Relaxed surfaces of Pt2SnBi (P-6m2)

Miller indices refer to the conventional cell with roughly a = 4.2 Å, c = 5.5 Å. A slab's termination, or an adsorbate's site, needn't be the most stable one. Unless it was free, the lattice is the bulk crystal's, which may come from another functional.

A (10-10) slab (4 Bi, 8 Pt and 4 Sn atoms), relaxed in r2SCAN with the first 6 atoms held:
16
Lattice="4.2519 0 0 0 5.522 0 0 0 27.9615" pbc="T T F"
Pt 0 1.351 12.14
Pt 0 4.171 12.14
Sn 2.126 0 13.367
Bi 0 2.761 14.594
Pt 2.126 1.351 15.822
Pt 2.126 4.171 15.822
Bi 0 2.761 7.304
Pt 2.126 1.356 8.55
Pt 2.126 4.166 8.55
Sn 0 0 9.603
Bi 2.126 2.761 10.935
Sn 0 0 17.014
Bi 2.126 2.761 18.317
Pt 0 1.353 19.393
Pt 0 4.169 19.393
Sn 2.126 0 20.526

A (11-20) slab (7 Bi, 14 Pt and 7 Sn atoms), relaxed in r2SCAN:
28
Lattice="5.522 0 0 0 7.3644 0 0 0 27.2156" pbc="T T F"
Bi 2.761 6.111 7.061
Sn 0 1.399 7.297
Pt 1.344 3.788 7.499
Pt 4.178 3.788 7.499
Pt 1.362 7.306 9.26
Pt 4.16 7.306 9.26
Bi 2.761 2.412 9.364
Sn 0 4.944 9.454
Sn 0 1.173 11.449
Pt 1.356 3.651 11.512
Pt 4.166 3.651 11.512
Bi 2.761 6.124 11.46
Bi 2.761 2.383 13.608
Sn 0 4.881 13.608
Pt 1.348 7.31 13.608
Pt 4.174 7.31 13.608
Pt 1.356 3.651 15.704
Pt 4.166 3.651 15.704
Sn 0 1.173 15.767
Bi 2.761 6.124 15.755
Sn 0 4.944 17.761
Bi 2.761 2.412 17.852
Pt 1.362 7.306 17.956
Pt 4.16 7.306 17.956
Pt 1.344 3.788 19.717
Pt 4.178 3.788 19.717
Sn 0 1.399 19.918
Bi 2.761 6.111 20.154

A (21-30) slab (8 Bi, 16 Pt and 8 Sn atoms), relaxed in r2SCAN with the first 14 atoms held:
32
Lattice="5.522 0 0 0 11.2494 0 0 0 25.1301" pbc="T T F"
Pt 1.351 4.821 10.477
Pt 4.171 4.821 10.477
Sn 0 2.411 10.941
Bi 2.761 0 11.405
Pt 1.351 8.839 11.869
Pt 4.171 8.839 11.869
Sn 0 6.428 12.333
Bi 2.761 4.018 12.797
Pt 1.351 1.607 13.261
Pt 4.171 1.607 13.261
Sn 0 10.446 13.725
Bi 2.761 8.035 14.189
Pt 1.351 5.625 14.653
Pt 4.171 5.625 14.653
Bi 2.761 10.54 7.267
Pt 1.35 8.265 7.951
Pt 4.172 8.265 7.951
Sn 0 5.89 8.25
Bi 2.761 3.232 8.538
Pt 1.356 0.861 9.157
Pt 4.166 0.861 9.157
Sn 0 9.792 9.627
Bi 2.761 7.223 10.029
Sn 0 3.293 14.991
Bi 2.761 0.82 15.596
Pt 1.363 9.688 15.967
Pt 4.159 9.688 15.967
Sn 0 7.353 16.397
Pt 1.343 2.561 17.136
Pt 4.179 2.561 17.136
Bi 2.761 4.913 17.083
Sn 0 0.192 17.614

A (20-21) slab (7 Bi, 14 Pt and 7 Sn atoms), relaxed in r2SCAN with the first 9 atoms held:
28
Lattice="4.2519 0 0 2.1259 11.6417 0 0 0 26.5314" pbc="T T F"
Pt 2.126 5.356 11.578
Sn 4.252 3.686 12.315
Pt 2.126 8.03 12.47
Bi 2.126 0.678 12.606
Pt 2.126 10.594 13.325
Sn 4.252 8.924 14.062
Pt 4.252 1.627 14.216
Bi 2.126 5.917 14.353
Pt 4.252 4.191 15.071
Bi 2.126 8.299 7.437
Pt 4.252 3.979 7.698
Pt 4.251 6.604 8.169
Sn 2.126 4.932 8.869
Bi 4.252 1.681 9.011
Pt 4.252 9.204 9.071
Pt 2.126 0.083 9.916
Sn 2.126 10.108 10.535
Pt 2.126 2.766 10.725
Bi 4.252 7.094 10.886
Sn 2.126 2.541 15.704
Pt 4.252 6.875 15.947
Bi 2.127 11.162 16.112
Pt 4.252 9.476 16.711
Sn 2.126 7.902 17.455
Pt 2.127 0.488 17.591
Bi 4.253 4.84 17.932
Pt 2.127 3.135 18.265
Sn 4.253 1.51 19.009
